Relaxed structures from a DFT study of an adatom of Ti on free-standing monolayer 2H-WS2

They can include metastable forms and reference structures, such as a clean host or a free molecule. Learned potentials proposed many of the starting structures, and made any amorphous part.

A slab (S72TiW36, net moment 4 μB), relaxed in rev-vdW-DF2:
109
Lattice="19.0394 0 0 -9.5197 16.4886 0 0 0 19" pbc="T T F"
S -0.003 1.821 7.197
S 3.173 1.832 7.189
S 6.347 1.836 7.184
S 9.519 1.836 7.186
S 12.691 1.832 7.193
S 15.865 1.822 7.198
S -1.588 4.569 7.195
S 1.584 4.577 7.188
S 4.76 4.584 7.186
S 7.933 4.585 7.188
S 11.105 4.583 7.189
S 14.279 4.576 7.191
S -3.174 7.324 7.188
S -0.001 7.324 7.187
S 3.173 7.328 7.188
S 6.35 7.336 7.194
S 9.515 7.335 7.195
S 12.692 7.327 7.19
S -4.762 10.075 7.188
S -1.587 10.073 7.185
S 1.588 10.077 7.188
S 4.762 10.081 7.198
S 7.932 10.085 7.201
S 11.103 10.079 7.197
S -6.344 12.825 7.187
S -3.172 12.823 7.182
S -0.002 12.824 7.183
S 3.169 12.826 7.189
S 6.345 12.83 7.218
S 9.518 12.829 7.217
S 7.931 15.542 7.239
S -7.93 15.581 7.188
S -4.76 15.576 7.184
S -1.587 15.575 7.183
S 1.585 15.576 7.187
S 4.753 15.582 7.191
W 3.179 0.001 8.767
W 6.348 0.003 8.759
W 9.516 0.003 8.761
W 12.684 0.001 8.771
W 1.586 2.747 8.766
W 14.277 2.748 8.77
W 17.451 2.738 8.775
W 4.762 2.751 8.761
W 7.932 2.751 8.761
W 11.102 2.751 8.765
W -0.001 5.494 8.764
W 3.172 5.495 8.762
W 6.346 5.498 8.764
W 9.518 5.498 8.766
W 12.692 5.495 8.765
W 15.866 5.494 8.766
W -4.759 8.243 8.764
W -1.587 8.242 8.762
W 1.584 8.243 8.763
W 4.756 8.242 8.767
W 11.109 8.242 8.768
W 7.932 8.252 8.776
W -6.344 10.993 8.767
W -3.172 10.992 8.76
W -0.003 10.992 8.76
W 3.169 10.994 8.769
W 6.344 10.989 8.788
W 9.523 10.988 8.788
W -4.753 13.742 8.759
W -1.588 13.741 8.758
W 1.578 13.742 8.761
W 7.933 13.704 8.801
W -7.916 13.761 8.763
W 4.741 13.762 8.764
W -9.501 16.484 8.778
W 6.324 16.486 8.778
S 3.179 1.835 10.339
S 6.347 1.834 10.336
S 9.515 1.834 10.338
S 12.684 1.836 10.343
S -1.587 4.578 10.342
S 1.586 4.58 10.34
S 4.759 4.581 10.338
S 7.931 4.581 10.339
S 11.104 4.582 10.341
S 14.279 4.581 10.343
S -3.172 7.327 10.34
S -0.002 7.327 10.339
S 3.168 7.324 10.339
S 6.343 7.327 10.344
S 9.52 7.327 10.345
S 12.697 7.325 10.341
S -4.755 10.076 10.338
S -1.588 10.075 10.336
S 1.58 10.075 10.338
S 4.745 10.064 10.349
S 11.121 10.065 10.349
S -6.331 12.828 10.339
S -3.17 12.824 10.335
S -0.007 12.824 10.336
S 3.156 12.828 10.342
S -4.751 15.573 10.338
S -1.589 15.574 10.334
S 1.574 15.573 10.341
S 0.007 1.836 10.351
S 15.858 1.836 10.353
S 7.933 10.079 10.366
S 6.281 12.803 10.395
S 9.589 12.799 10.398
S -7.916 15.577 10.357
S 4.742 15.578 10.359
S 7.932 15.613 10.436
Ti 7.936 13.648 11.818

A slab (S162TiW81, net moment 4 μB), relaxed in r2SCAN+rVV10:
244
Lattice="28.5298 0 0 -14.2649 24.7075 0 0 0 19" pbc="T T F"
S 0 1.818 7.193
S 3.172 1.83 7.176
S 6.342 1.832 7.165
S 9.512 1.832 7.16
S 12.682 1.832 7.159
S 15.852 1.831 7.163
S 19.022 1.83 7.172
S 22.191 1.825 7.186
S 25.361 1.811 7.201
S -1.586 4.562 7.183
S 1.584 4.571 7.174
S 4.755 4.576 7.166
S 7.926 4.578 7.161
S 11.097 4.578 7.16
S 14.267 4.578 7.161
S 17.437 4.576 7.166
S 20.607 4.573 7.173
S 23.777 4.568 7.179
S -3.17 7.313 7.172
S -0.002 7.314 7.169
S 3.169 7.319 7.165
S 6.34 7.322 7.162
S 9.511 7.324 7.162
S 12.681 7.324 7.163
S 15.851 7.323 7.165
S 19.021 7.321 7.167
S 22.191 7.317 7.17
S -4.756 10.062 7.166
S -1.586 10.061 7.165
S 1.584 10.063 7.163
S 4.755 10.066 7.162
S 7.926 10.069 7.164
S 11.096 10.07 7.167
S 14.265 10.07 7.168
S 17.434 10.068 7.168
S 20.604 10.066 7.167
S -6.343 12.811 7.165
S -3.172 12.809 7.162
S -0.001 12.809 7.161
S 3.17 12.81 7.162
S 6.341 12.813 7.166
S 9.512 12.815 7.172
S 12.68 12.817 7.177
S 15.847 12.816 7.175
S 19.017 12.814 7.17
S -7.93 15.558 7.17
S -4.758 15.556 7.163
S -1.586 15.555 7.16
S 1.585 15.555 7.161
S 4.757 15.557 7.167
S 7.927 15.559 7.176
S 11.099 15.563 7.188
S 14.259 15.565 7.19
S 17.429 15.562 7.179
S -9.519 18.306 7.18
S -6.344 18.302 7.166
S -3.172 18.301 7.16
S 0 18.301 7.159
S 3.172 18.302 7.165
S 6.345 18.304 7.178
S 9.518 18.308 7.199
S 12.679 18.307 7.207
S 15.836 18.312 7.202
S -7.926 21.048 7.17
S -4.756 21.047 7.161
S -1.585 21.046 7.158
S 1.586 21.047 7.162
S 4.756 21.047 7.172
S 7.929 21.049 7.192
S -11.099 21.05 7.186
S 11.103 21.055 7.232
S 14.248 21.062 7.236
S -12.673 23.797 7.186
S -9.509 23.795 7.175
S -6.339 23.793 7.163
S -3.169 23.793 7.158
S 0.001 23.793 7.16
S 3.171 23.793 7.167
S 6.343 23.794 7.182
S 9.509 23.792 7.199
S 12.681 23.763 7.241
W 3.181 0.005 8.746
W 6.348 0.003 8.73
W 9.513 0.001 8.722
W 12.68 0.001 8.721
W 15.848 0.001 8.725
W 19.014 0.001 8.736
W 1.591 2.747 8.743
W 4.761 2.749 8.732
W 7.929 2.748 8.724
W 11.097 2.747 8.721
W 14.265 2.747 8.723
W 17.433 2.747 8.729
W 20.601 2.746 8.739
W 23.771 2.745 8.75
W -3.17 5.488 8.74
W 0.001 5.489 8.737
W 3.172 5.492 8.73
W 6.342 5.493 8.725
W 9.512 5.492 8.723
W 12.681 5.492 8.723
W 15.85 5.492 8.726
W 19.019 5.492 8.731
W 22.189 5.49 8.736
W -4.755 8.234 8.731
W -1.585 8.234 8.731
W 1.585 8.235 8.728
W 4.755 8.236 8.725
W 7.926 8.237 8.725
W 11.096 8.237 8.726
W 14.265 8.237 8.727
W 17.435 8.237 8.729
W 20.605 8.236 8.73
W -6.34 10.98 8.728
W -3.17 10.98 8.726
W -0.001 10.98 8.725
W 3.169 10.98 8.725
W 6.339 10.981 8.726
W 9.51 10.981 8.73
W 12.68 10.981 8.733
W 15.85 10.982 8.733
W 19.02 10.981 8.73
W -7.925 13.726 8.73
W -4.755 13.725 8.725
W -1.586 13.725 8.723
W 1.583 13.725 8.723
W 4.753 13.725 8.727
W 7.923 13.725 8.734
W 11.094 13.725 8.742
W 14.264 13.726 8.743
W 17.435 13.727 8.737
W -9.51 16.472 8.738
W -6.34 16.472 8.728
W -3.171 16.471 8.723
W -0.002 16.47 8.722
W 3.167 16.47 8.726
W 6.337 16.47 8.736
W 9.506 16.466 8.749
W -7.923 19.218 8.734
W -4.754 19.217 8.724
W -1.586 19.216 8.721
W 1.583 19.216 8.724
W 4.751 19.216 8.734
W -9.502 21.965 8.739
W -6.336 21.963 8.727
W -3.169 21.962 8.721
W -0.001 21.962 8.722
W 3.165 21.962 8.729
W 6.331 21.963 8.744
W 22.183 0 8.755
W -1.583 2.739 8.756
W 12.677 16.47 8.762
W 15.851 16.47 8.751
W -11.095 19.221 8.754
W 7.92 19.216 8.754
W 11.095 19.211 8.778
W 14.254 19.213 8.78
W 12.666 21.941 8.817
W -12.659 21.985 8.756
W 9.493 21.971 8.77
W -14.233 24.702 8.76
W 11.074 24.695 8.774
S 0.014 1.839 10.315
S 3.184 1.84 10.303
S 6.349 1.835 10.291
S 9.514 1.832 10.285
S 12.68 1.831 10.284
S 15.846 1.831 10.288
S 19.012 1.833 10.297
S 22.179 1.837 10.311
S 25.352 1.839 10.32
S -1.583 4.579 10.306
S 1.591 4.581 10.3
S 4.761 4.581 10.292
S 7.929 4.578 10.286
S 11.096 4.576 10.285
S 14.264 4.576 10.287
S 17.432 4.577 10.291
S 20.601 4.579 10.298
S 23.772 4.581 10.305
S -3.17 7.323 10.296
S 0.001 7.323 10.294
S 3.172 7.323 10.29
S 6.341 7.323 10.287
S 9.51 7.321 10.287
S 12.68 7.32 10.288
S 15.849 7.321 10.29
S 19.019 7.322 10.292
S 22.189 7.323 10.295
S -4.754 10.067 10.291
S -1.585 10.067 10.29
S 1.584 10.066 10.288
S 4.754 10.066 10.288
S 7.923 10.065 10.289
S 11.094 10.063 10.292
S 14.265 10.064 10.293
S 17.436 10.065 10.293
S 20.606 10.066 10.292
S -6.338 12.811 10.29
S -3.17 12.811 10.287
S -0.001 12.811 10.286
S 3.167 12.81 10.287
S 6.335 12.808 10.291
S 9.505 12.806 10.298
S 12.679 12.805 10.302
S 15.853 12.807 10.3
S 19.023 12.81 10.295
S 7.915 15.549 10.302
S 11.088 15.546 10.314
S 14.268 15.548 10.315
S -7.92 15.555 10.295
S -4.753 15.556 10.288
S -1.586 15.556 10.285
S 1.581 15.555 10.286
S 4.748 15.553 10.292
S 17.442 15.552 10.305
S -9.501 18.301 10.303
S -6.335 18.301 10.291
S -3.169 18.301 10.285
S -0.003 18.3 10.285
S 3.162 18.299 10.29
S 6.327 18.296 10.303
S 9.491 18.284 10.322
S 12.677 18.289 10.347
S 15.862 18.291 10.322
S -7.914 21.048 10.296
S -4.75 21.047 10.286
S -1.586 21.046 10.284
S 1.579 21.046 10.287
S 4.741 21.045 10.298
S 7.896 21.044 10.32
S -11.072 21.051 10.314
S -12.651 23.803 10.33
S -9.492 23.798 10.301
S -6.331 23.794 10.289
S -3.167 23.793 10.284
S -0.003 23.792 10.285
S 3.161 23.792 10.293
S 6.323 23.794 10.308
S 9.488 23.796 10.341
S 11.001 21.007 10.413
S 14.333 21.034 10.393
S 12.69 23.832 10.376
Ti 12.645 21.906 11.842

A slab (S72TiW36, charge -1, net moment 5 μB), relaxed in rev-vdW-DF2:
109
Lattice="19.0394 0 0 -9.5197 16.4886 0 0 0 19" pbc="T T F"
S -0.001 1.825 7.192
S 3.172 1.828 7.188
S 6.345 1.832 7.184
S 9.521 1.831 7.184
S 12.695 1.827 7.188
S 15.868 1.824 7.191
S -1.587 4.575 7.187
S 1.585 4.58 7.185
S 4.759 4.581 7.184
S 7.933 4.581 7.184
S 11.107 4.58 7.184
S 14.281 4.579 7.185
S -3.173 7.329 7.184
S 0 7.329 7.184
S 3.173 7.33 7.185
S 6.349 7.331 7.188
S 9.517 7.331 7.189
S 12.693 7.33 7.185
S -4.765 10.079 7.188
S -1.587 10.077 7.185
S 1.592 10.08 7.188
S 4.766 10.081 7.192
S 7.933 10.075 7.19
S 11.1 10.081 7.192
S -6.354 12.827 7.192
S -3.174 12.824 7.185
S 0.002 12.825 7.185
S 3.181 12.828 7.192
S 6.362 12.833 7.22
S 9.503 12.833 7.222
S -7.933 15.573 7.189
S -4.765 15.573 7.189
S -1.586 15.572 7.184
S 1.592 15.574 7.188
S 4.761 15.572 7.191
S 7.934 15.554 7.22
W 3.172 0 8.767
W 6.348 0 8.76
W 9.519 0 8.76
W 12.695 -0.001 8.768
W 4.761 2.749 8.76
W 7.933 2.748 8.758
W 11.106 2.749 8.76
W 17.452 2.745 8.768
W 1.587 2.751 8.762
W 14.28 2.75 8.763
W -3.172 5.497 8.76
W -0.001 5.497 8.76
W 3.173 5.497 8.759
W 6.346 5.494 8.76
W 9.521 5.494 8.76
W 12.694 5.496 8.76
W -4.759 8.245 8.761
W -1.587 8.245 8.76
W 1.586 8.245 8.761
W 4.758 8.243 8.763
W 7.933 8.245 8.768
W 11.108 8.243 8.763
W -3.173 10.992 8.761
W 0 10.992 8.761
W 3.177 10.995 8.768
W 6.355 10.984 8.774
W 9.511 10.983 8.774
W 12.689 10.995 8.769
W -4.758 13.739 8.763
W -1.587 13.74 8.76
W 1.585 13.741 8.763
W 7.932 13.741 8.803
W -7.93 13.752 8.774
W 4.757 13.751 8.775
W -9.508 16.486 8.774
W 6.337 16.487 8.774
S 0.006 1.84 10.345
S 3.176 1.835 10.338
S 6.347 1.833 10.334
S 9.519 1.833 10.334
S 12.691 1.834 10.338
S 15.861 1.84 10.346
S -1.586 4.581 10.337
S 1.586 4.584 10.336
S 4.76 4.58 10.335
S 7.933 4.579 10.334
S 11.107 4.58 10.336
S 14.28 4.583 10.337
S -3.172 7.329 10.336
S -0.001 7.329 10.336
S 3.171 7.327 10.337
S 6.346 7.324 10.339
S 9.521 7.324 10.338
S 12.696 7.327 10.337
S -4.759 10.076 10.337
S -1.587 10.076 10.336
S 1.586 10.077 10.337
S 4.755 10.067 10.346
S 11.11 10.067 10.346
S -6.338 12.826 10.346
S -3.171 12.823 10.337
S -0.002 12.824 10.337
S 3.163 12.826 10.346
S -4.757 15.574 10.338
S -1.587 15.573 10.336
S 1.584 15.575 10.339
S 7.933 10.069 10.362
S 6.292 12.792 10.438
S 9.575 12.792 10.439
S -7.928 15.576 10.362
S 4.756 15.576 10.361
S 7.934 15.637 10.437
Ti 7.937 13.74 11.816

A slab (S162TiW81, charge -1, net moment 5 μB), relaxed in r2SCAN+rVV10:
244
Lattice="28.5298 0 0 -14.2649 24.7075 0 0 0 19" pbc="T T F"
S -0.002 1.82 7.216
S 3.166 1.825 7.206
S 6.337 1.828 7.196
S 9.508 1.829 7.19
S 12.68 1.829 7.188
S 15.852 1.829 7.19
S 19.023 1.828 7.196
S 22.194 1.825 7.206
S 25.362 1.82 7.215
S -1.585 4.568 7.204
S 1.582 4.573 7.2
S 4.752 4.574 7.194
S 7.923 4.575 7.19
S 11.094 4.575 7.187
S 14.266 4.575 7.187
S 17.437 4.575 7.19
S 20.608 4.574 7.195
S 23.778 4.572 7.2
S -3.169 7.318 7.195
S -0.001 7.318 7.195
S 3.168 7.319 7.193
S 6.338 7.321 7.19
S 9.509 7.321 7.188
S 12.68 7.322 7.187
S 15.851 7.321 7.188
S 19.022 7.321 7.19
S 22.192 7.319 7.193
S -4.754 10.065 7.191
S -1.585 10.065 7.191
S 1.584 10.065 7.191
S 4.754 10.067 7.19
S 7.924 10.068 7.19
S 11.095 10.068 7.19
S 14.265 10.068 7.19
S 17.436 10.068 7.19
S 20.606 10.067 7.19
S -6.34 12.812 7.191
S -3.17 12.811 7.189
S 0 12.811 7.189
S 3.17 12.812 7.191
S 6.34 12.814 7.193
S 9.51 12.815 7.195
S 12.68 12.815 7.196
S 15.85 12.815 7.194
S 19.02 12.814 7.193
S -7.927 15.559 7.195
S -4.756 15.557 7.191
S -1.585 15.557 7.189
S 1.586 15.557 7.191
S 4.757 15.559 7.195
S 7.926 15.561 7.2
S 11.098 15.562 7.206
S 14.262 15.562 7.207
S 17.434 15.561 7.2
S -9.517 18.306 7.205
S -6.343 18.303 7.195
S -3.171 18.302 7.191
S 0.001 18.302 7.191
S 3.173 18.302 7.195
S 6.347 18.307 7.205
S 9.518 18.308 7.216
S 12.68 18.3 7.215
S 15.842 18.308 7.216
S -7.929 21.047 7.2
S -4.757 21.046 7.193
S -1.585 21.046 7.19
S 1.587 21.046 7.193
S 4.759 21.047 7.2
S -11.105 21.051 7.216
S 7.935 21.051 7.216
S -12.679 23.793 7.214
S -9.516 23.792 7.206
S -6.343 23.791 7.194
S -3.171 23.791 7.19
S 0.001 23.791 7.19
S 3.173 23.791 7.195
S 6.347 23.793 7.206
S 9.511 23.792 7.216
S 11.109 21.054 7.251
S 14.251 21.055 7.252
S 12.68 23.776 7.25
W 11.095 2.745 8.75
W 14.265 2.745 8.75
W 9.51 5.491 8.75
W 12.68 5.491 8.748
W 15.85 5.491 8.75
W 11.095 8.236 8.75
W 14.265 8.236 8.75
W 0.018 -0.002 8.786
W 3.17 0.001 8.776
W 6.342 0 8.761
W 9.51 -0.001 8.753
W 12.68 -0.001 8.751
W 15.85 -0.001 8.753
W 19.018 0 8.761
W 22.19 0 8.776
W 25.345 -0.001 8.786
W -1.585 2.744 8.776
W 1.586 2.75 8.768
W 4.756 2.747 8.761
W 7.925 2.745 8.753
W 17.435 2.745 8.754
W 20.604 2.747 8.761
W 23.775 2.749 8.769
W -3.169 5.492 8.762
W -0.001 5.493 8.762
W 3.17 5.492 8.758
W 6.339 5.491 8.753
W 19.021 5.491 8.753
W 22.19 5.492 8.758
W -4.754 8.237 8.755
W -1.585 8.237 8.756
W 1.584 8.237 8.755
W 4.754 8.237 8.753
W 7.924 8.236 8.751
W 17.436 8.236 8.751
W 20.606 8.237 8.753
W -6.339 10.982 8.752
W -3.17 10.982 8.752
W 0 10.982 8.752
W 3.169 10.982 8.752
W 6.339 10.982 8.753
W 9.509 10.982 8.753
W 12.68 10.981 8.754
W 15.851 10.982 8.753
W 19.021 10.982 8.753
W -7.923 13.727 8.755
W -4.754 13.726 8.752
W -1.585 13.726 8.751
W 1.584 13.726 8.752
W 4.754 13.727 8.755
W 7.924 13.726 8.758
W 11.094 13.724 8.761
W 14.266 13.724 8.761
W 17.436 13.726 8.758
W -9.508 16.472 8.762
W -6.339 16.471 8.756
W -3.17 16.471 8.752
W 0 16.471 8.752
W 3.169 16.471 8.756
W 6.338 16.472 8.762
W 9.508 16.469 8.769
W 12.68 16.47 8.776
W 15.853 16.469 8.769
W -11.097 19.218 8.777
W -7.924 19.216 8.762
W -4.754 19.216 8.755
W -1.585 19.216 8.752
W 1.584 19.216 8.755
W 4.754 19.216 8.762
W 7.927 19.219 8.777
W 11.105 19.203 8.787
W 14.254 19.202 8.786
W -12.673 21.979 8.786
W -9.507 21.961 8.769
W -6.339 21.962 8.758
W -3.17 21.961 8.753
W 0 21.961 8.753
W 3.169 21.961 8.758
W 6.337 21.962 8.769
W 9.504 21.977 8.787
W 12.679 21.962 8.818
S 0.007 1.842 10.34
S 3.175 1.837 10.331
S 6.344 1.833 10.321
S 9.512 1.831 10.314
S 12.68 1.83 10.312
S 15.848 1.831 10.314
S 19.016 1.833 10.321
S 22.185 1.836 10.331
S 25.354 1.842 10.341
S -1.585 4.581 10.328
S 1.586 4.583 10.326
S 4.757 4.579 10.32
S 7.926 4.577 10.314
S 11.095 4.576 10.311
S 14.264 4.576 10.311
S 17.434 4.577 10.314
S 20.603 4.579 10.32
S 23.774 4.582 10.326
S -3.17 7.325 10.32
S 0 7.325 10.32
S 3.17 7.324 10.317
S 6.34 7.322 10.314
S 9.51 7.321 10.312
S 12.68 7.32 10.311
S 15.85 7.321 10.312
S 19.02 7.322 10.314
S 22.19 7.324 10.317
S -4.754 10.068 10.315
S -1.585 10.068 10.316
S 1.584 10.068 10.315
S 4.754 10.067 10.315
S 7.924 10.065 10.314
S 11.094 10.064 10.314
S 14.266 10.064 10.314
S 17.436 10.065 10.314
S 20.606 10.067 10.315
S -6.338 12.811 10.315
S -3.169 12.812 10.314
S -0.001 12.812 10.314
S 3.168 12.811 10.315
S 6.337 12.81 10.317
S 9.507 12.808 10.32
S 12.68 12.806 10.321
S 15.852 12.808 10.32
S 19.022 12.81 10.317
S 11.092 15.548 10.331
S 14.268 15.548 10.331
S -7.921 15.555 10.32
S -4.753 15.555 10.316
S -1.585 15.556 10.314
S 1.583 15.555 10.316
S 4.751 15.554 10.32
S 7.92 15.552 10.326
S 17.44 15.552 10.326
S -9.505 18.299 10.329
S -6.336 18.3 10.32
S -3.169 18.3 10.315
S -0.001 18.3 10.315
S 3.166 18.3 10.32
S 6.335 18.3 10.329
S 9.503 18.29 10.341
S 15.855 18.29 10.341
S -11.083 21.048 10.341
S -7.919 21.045 10.326
S -4.752 21.046 10.317
S -1.585 21.046 10.315
S 1.582 21.046 10.317
S 4.749 21.045 10.326
S 7.912 21.048 10.341
S -9.502 23.794 10.331
S -6.336 23.792 10.32
S -3.169 23.792 10.314
S -0.001 23.792 10.314
S 3.166 23.792 10.32
S 6.332 23.795 10.331
S 12.68 18.287 10.361
S 11.039 21.014 10.445
S 14.322 21.014 10.445
S -12.668 23.8 10.361
S 9.499 23.799 10.36
S 12.681 23.858 10.444
Ti 12.682 21.963 11.813
